Relaxed structures from a DFT study of SiOH adsorbed on Mo(111)

They can include metastable forms and reference structures, such as a clean host or a free molecule. Learned potentials proposed many of the starting structures, and made any amorphous part.

A slab (HMo84OSi), relaxed in rev-vdW-DF2 with the first 42 atoms held:
87
Lattice="11.7814 0 0 -5.8907 10.203 0 0 0 25" pbc="T T F"
Mo 9.257 0.486 6
Mo 1.683 1.943 6
Mo 5.891 3.401 6
Mo -1.683 4.859 6
Mo 2.525 6.316 6
Mo 6.732 7.774 6
Mo -0.841 9.231 6
Mo 6.732 0.972 6.909
Mo -0.841 2.429 6.909
Mo 3.366 3.887 6.909
Mo 7.574 5.344 6.909
Mo 0 6.802 6.909
Mo 4.208 8.26 6.909
Mo -3.366 9.717 6.909
Mo 0 0 7.818
Mo 4.208 1.458 7.818
Mo 8.415 2.915 7.818
Mo 0.842 4.373 7.818
Mo 5.049 5.83 7.818
Mo -2.525 7.288 7.818
Mo 1.683 8.745 7.818
Mo 9.257 0.486 8.727
Mo 1.683 1.943 8.727
Mo 5.891 3.401 8.727
Mo -1.683 4.859 8.727
Mo 2.525 6.316 8.727
Mo 6.732 7.774 8.727
Mo -0.841 9.231 8.727
Mo 6.732 0.972 9.636
Mo -0.841 2.429 9.636
Mo 3.366 3.887 9.636
Mo 7.574 5.344 9.636
Mo 0 6.802 9.636
Mo 4.208 8.26 9.636
Mo -3.366 9.717 9.636
Mo 0 0 10.545
Mo 4.208 1.458 10.545
Mo 8.415 2.915 10.545
Mo 0.842 4.373 10.545
Mo 5.049 5.83 10.545
Mo -2.525 7.288 10.545
Mo 1.683 8.745 10.545
Mo 2.525 6.316 11.437
Mo 9.256 0.487 11.47
Mo 1.679 1.943 11.47
Mo 5.893 3.396 11.469
Mo -1.686 4.861 11.47
Mo 6.738 7.777 11.467
Mo -0.844 9.235 11.47
Mo 6.726 0.969 12.41
Mo -0.844 2.423 12.405
Mo 3.371 3.873 12.383
Mo 7.579 5.344 12.396
Mo -0.009 6.8 12.392
Mo 4.214 8.264 12.386
Mo -3.367 9.712 12.405
Mo 4.194 1.472 13.3
Mo 8.41 2.918 13.294
Mo 0.833 4.373 13.281
Mo 5.062 5.825 13.261
Mo -2.519 7.285 13.309
Mo 1.676 8.747 13.284
Mo 5.876 10.188 13.298
Mo 2.539 6.308 14.1
Mo 9.236 0.485 14.293
Mo 1.658 1.939 14.29
Mo 5.882 3.425 14.293
Mo -1.677 4.851 14.299
Mo 6.722 7.751 14.286
Mo -0.845 9.244 14.297
Mo 6.709 0.997 15.032
Mo -0.862 2.407 15.03
Mo 3.353 3.905 15.045
Mo 7.566 5.345 15.032
Mo 4.194 8.232 15.044
Mo -3.38 9.716 15.024
Mo -0.009 6.804 15.061
Mo 8.405 2.919 15.746
Mo 4.169 1.464 15.752
Mo 0.868 4.384 15.777
Mo 5.073 5.83 15.834
Mo -2.548 7.289 15.766
Mo 1.696 8.715 15.772
Mo 5.87 10.193 15.753
Si 2.428 6.335 16.619
O 3.856 6.047 17.705
H 3.782 5.205 18.2

A slab (HMo84OSi), relaxed in rev-vdW-DF2 with the first 42 atoms held:
87
Lattice="11.7814 0 0 -5.8907 10.203 0 0 0 25" pbc="T T F"
Mo 9.257 0.486 6
Mo 1.683 1.943 6
Mo 5.891 3.401 6
Mo -1.683 4.859 6
Mo 2.525 6.316 6
Mo 6.732 7.774 6
Mo -0.841 9.231 6
Mo 6.732 0.972 6.909
Mo -0.841 2.429 6.909
Mo 3.366 3.887 6.909
Mo 7.574 5.344 6.909
Mo 0 6.802 6.909
Mo 4.208 8.26 6.909
Mo -3.366 9.717 6.909
Mo 0 0 7.818
Mo 4.208 1.458 7.818
Mo 8.415 2.915 7.818
Mo 0.842 4.373 7.818
Mo 5.049 5.83 7.818
Mo -2.525 7.288 7.818
Mo 1.683 8.745 7.818
Mo 9.257 0.486 8.727
Mo 1.683 1.943 8.727
Mo 5.891 3.401 8.727
Mo -1.683 4.859 8.727
Mo 2.525 6.316 8.727
Mo 6.732 7.774 8.727
Mo -0.841 9.231 8.727
Mo 6.732 0.972 9.636
Mo -0.841 2.429 9.636
Mo 3.366 3.887 9.636
Mo 7.574 5.344 9.636
Mo 0 6.802 9.636
Mo 4.208 8.26 9.636
Mo -3.366 9.717 9.636
Mo 0 0 10.545
Mo 4.208 1.458 10.545
Mo 8.415 2.915 10.545
Mo 0.842 4.373 10.545
Mo 5.049 5.83 10.545
Mo -2.525 7.288 10.545
Mo 1.683 8.745 10.545
Mo 9.248 0.48 11.456
Mo 1.693 1.944 11.454
Mo 5.885 3.402 11.467
Mo -1.686 4.865 11.464
Mo 2.53 6.321 11.47
Mo 6.736 7.764 11.468
Mo -0.842 9.231 11.476
Mo -0.842 2.424 12.316
Mo 6.729 0.97 12.405
Mo 3.366 3.888 12.405
Mo 7.568 5.333 12.409
Mo 0.003 6.794 12.409
Mo 4.213 8.253 12.401
Mo -3.371 9.71 12.399
Mo 5.888 10.198 13.235
Mo 4.205 1.451 13.301
Mo 8.407 2.912 13.273
Mo 0.838 4.373 13.27
Mo 5.046 5.832 13.308
Mo -2.533 7.293 13.304
Mo 1.677 8.738 13.301
Mo 9.252 0.459 14.226
Mo 1.687 1.93 14.225
Mo -1.699 4.871 14.23
Mo 5.89 3.397 14.292
Mo 2.51 6.306 14.294
Mo 6.713 7.802 14.29
Mo -0.845 9.226 14.312
Mo -0.845 2.413 14.897
Mo 6.762 0.991 15.038
Mo 3.327 3.88 15.036
Mo 7.579 5.317 15.037
Mo 0.001 6.76 15.043
Mo 4.231 8.294 15.038
Mo -3.434 9.732 15.045
Mo 4.207 1.449 15.738
Mo 5.037 5.827 15.745
Mo -2.537 7.285 15.738
Mo 1.678 8.735 15.743
Mo 8.517 2.859 15.813
Mo 0.782 4.279 15.816
Mo -0.02 0.069 15.873
Si -0.934 2.758 17.321
O -0.365 1.052 17.797
H 0.35 1.026 18.459
